Relaxed structures: I4/mmm In(101) on P63/mmc Ta2GaC(0001)

12 cells of In(101) on 13 of Ta2GaC(0001), with [13-1] along [7-5-20]; the film is strained by −2.5% and −3.1% in the plane and +4.6% along its normal. The learned potential PET-MAD placed the film on the substrate, for up to three pairs of terminations. DFT then relaxed up to 6 Å on each side of the interface, with the rest of the substrate held and the rest of the film rigid, and the same atoms of each slab alone.

The interface (C26Ga26In60Ta52), relaxed in r2SCAN+rVV10:
164
Lattice="-3.0966 10.7269 0 -7.7415 -8.0451 0 0 0 38.4" pbc="T T F"
Ga -7.739 -6.258 6.714
Ga -6.191 -3.576 6.714
Ga -7.739 -0.894 6.714
Ga -4.643 -0.894 6.714
Ga -1.546 -0.894 6.714
Ga -9.288 1.788 6.714
Ga -6.191 1.788 6.714
Ga -3.094 1.788 6.714
Ga -7.739 4.469 6.714
Ga -4.643 4.469 6.714
Ga -1.546 4.469 6.714
Ga -6.191 7.151 6.714
Ga -3.094 7.151 6.714
Ta -7.74 -4.465 8.839
Ta -4.644 -4.465 8.839
Ta -9.288 -1.783 8.839
Ta -6.192 -1.783 8.839
Ta -3.095 -1.783 8.839
Ta -7.74 0.899 8.839
Ta -4.643 0.899 8.839
Ta -1.547 0.899 8.839
Ta -9.288 3.58 8.839
Ta -6.192 3.58 8.839
Ta -3.095 3.58 8.839
Ta -4.644 6.262 8.839
Ta -3.095 8.944 8.839
C -7.739 -8.042 10.075
C -6.191 -5.36 10.075
C -7.739 -2.678 10.075
C -4.643 -2.678 10.075
C -9.288 0.003 10.075
C -6.191 0.003 10.075
C -3.095 0.003 10.075
C -7.739 2.685 10.075
C -4.643 2.685 10.075
C -1.546 2.685 10.075
C -6.191 5.367 10.075
C -3.095 5.367 10.075
C -4.643 8.049 10.075
Ta -7.741 -6.253 11.333
Ta -6.193 -3.571 11.333
Ta -7.741 -0.89 11.333
Ta -4.645 -0.89 11.333
Ta -1.548 -0.89 11.333
Ta -9.29 1.792 11.333
Ta -6.193 1.792 11.333
Ta -3.097 1.792 11.333
Ta -7.741 4.474 11.333
Ta -4.645 4.474 11.333
Ta -1.548 4.474 11.333
Ta -6.193 7.156 11.333
Ta -3.097 7.156 11.333
Ga -7.741 -4.469 13.486
Ga -4.645 -4.469 13.486
Ga -9.29 -1.788 13.486
Ga -6.193 -1.788 13.486
Ga -3.097 -1.788 13.486
Ga -7.741 0.894 13.486
Ga -4.645 0.894 13.486
Ga -1.548 0.894 13.486
Ga -9.29 3.576 13.486
Ga -6.193 3.576 13.486
Ga -3.097 3.576 13.486
Ga -4.645 6.257 13.486
Ga -3.097 8.939 13.486
Ta -7.731 -6.245 15.631
Ta -6.192 -3.567 15.642
Ta -7.74 -0.885 15.641
Ta -4.648 -0.889 15.634
Ta -1.542 -0.885 15.63
Ta -9.284 1.799 15.641
Ta -6.196 1.799 15.635
Ta -3.095 1.799 15.623
Ta -7.74 4.48 15.64
Ta -4.647 4.489 15.638
Ta -1.542 4.486 15.636
Ta -6.195 7.163 15.644
Ta -3.095 7.166 15.645
C -3.093 -0.008 16.847
C -1.54 2.692 16.848
C -7.744 -8.031 16.88
C -6.195 -5.36 16.882
C -7.746 -2.683 16.886
C -4.647 -2.677 16.885
C -9.288 0.005 16.89
C -6.185 0.002 16.884
C -7.735 2.686 16.884
C -4.655 2.688 16.851
C -6.194 5.367 16.884
C -3.102 5.36 16.886
C -4.648 8.056 16.883
Ta -7.758 -4.484 18.106
Ta -4.651 -4.472 18.099
Ta -9.307 -1.79 18.096
Ta -6.204 -1.798 18.099
Ta -3.104 -1.769 18.101
Ta -7.729 0.89 18.099
Ta -4.622 0.897 18.063
Ta -1.562 0.91 18.06
Ta -9.278 3.576 18.099
Ta -6.176 3.57 18.104
Ta -3.104 3.554 18.065
Ta -4.655 6.27 18.096
Ta -3.096 8.961 18.096
In -7.87 -6.298 20.519
In -6.213 -3.612 20.531
In -7.766 -0.951 20.524
In -4.622 -0.778 20.509
In -1.665 -0.727 20.503
In -9.24 1.801 20.526
In -5.978 1.798 20.505
In -1.648 4.286 20.516
In -4.557 4.387 20.513
In -7.715 4.452 20.532
In -6.21 7.17 20.528
In -3.141 7.198 20.518
In -8.821 -1.918 23.282
In -2.542 -0.133 23.346
In -7.932 1.191 23.272
In -4.846 2.082 23.32
In -1.776 2.997 23.308
In -3.331 8.378 23.332
In -7.207 -7.242 23.369
In -6.435 -4.087 23.45
In -5.608 -1.028 23.386
In -4.159 5.159 23.397
In -3.29 -3.304 23.462
In -7.263 4.328 23.461
In -7.71 -5.355 26.221
In -4.614 -4.462 26.221
In -6.936 -2.227 26.221
In -3.839 -1.333 26.221
In -0.743 -0.439 26.221
In -9.258 0.008 26.221
In -6.162 0.902 26.221
In -3.065 1.796 26.221
In -8.484 3.137 26.221
In -5.388 4.031 26.221
In -2.291 4.925 26.221
In -4.614 7.159 26.221
In -5.886 -5.792 29.004
In -8.208 -3.557 29.004
In -5.112 -2.663 29.004
In -2.015 -1.769 29.004
In -7.434 -0.428 29.004
In -4.337 0.466 29.004
In -1.241 1.36 29.004
In -9.756 1.807 29.004
In -6.66 2.701 29.004
In -3.563 3.594 29.004
In -5.886 5.829 29.004
In -2.789 6.723 29.004
In -7.158 -7.11 31.788
In -6.384 -3.981 31.788
In -3.287 -3.087 31.788
In -8.706 -1.746 31.788
In -5.61 -0.853 31.788
In -2.513 0.041 31.788
In -7.932 1.382 31.788
In -4.836 2.276 31.788
In -1.739 3.17 31.788
In -7.158 4.511 31.788
In -4.061 5.405 31.788
In -3.287 8.534 31.788

The strained slab of I4/mmm In(101) alone (In60), relaxed in r2SCAN+rVV10:
60
Lattice="-3.0966 10.7269 0 -7.7415 -8.0451 0 0 0 25.6" pbc="T T F"
In -5.922 -5.821 7.175
In -8.242 -3.583 7.175
In -5.147 -2.691 7.171
In -2.051 -1.795 7.17
In -7.473 -0.455 7.172
In -4.377 0.436 7.173
In -1.279 1.335 7.172
In -9.794 1.78 7.17
In -6.696 2.674 7.171
In -3.6 3.564 7.173
In -5.922 5.802 7.172
In -2.827 6.694 7.165
In -7.204 -7.166 9.984
In -6.425 -4.038 9.985
In -3.33 -3.142 9.982
In -8.752 -1.802 9.983
In -5.656 -0.909 9.984
In -2.558 -0.015 9.984
In -7.976 1.327 9.983
In -4.878 2.22 9.985
In -1.782 3.116 9.985
In -7.2 4.454 9.986
In -4.105 5.351 9.981
In -3.33 8.478 9.982
In -7.729 -5.335 12.799
In -4.633 -4.441 12.799
In -6.955 -2.207 12.799
In -3.859 -1.313 12.799
In -0.762 -0.419 12.799
In -9.278 0.028 12.799
In -6.181 0.922 12.799
In -3.084 1.816 12.799
In -8.504 3.157 12.799
In -5.407 4.051 12.799
In -2.31 4.945 12.799
In -4.633 7.179 12.799
In -5.905 -5.772 15.582
In -8.227 -3.537 15.582
In -5.131 -2.643 15.582
In -2.034 -1.749 15.582
In -7.453 -0.408 15.582
In -4.356 0.486 15.582
In -1.26 1.38 15.582
In -9.776 1.827 15.582
In -6.679 2.721 15.582
In -3.582 3.614 15.582
In -5.905 5.849 15.582
In -2.808 6.743 15.582
In -7.177 -7.09 18.366
In -6.403 -3.961 18.366
In -3.307 -3.067 18.366
In -8.726 -1.726 18.366
In -5.629 -0.833 18.366
In -2.532 0.061 18.366
In -7.951 1.402 18.366
In -4.855 2.296 18.366
In -1.758 3.19 18.366
In -7.177 4.531 18.366
In -4.081 5.425 18.366
In -3.307 8.553 18.366
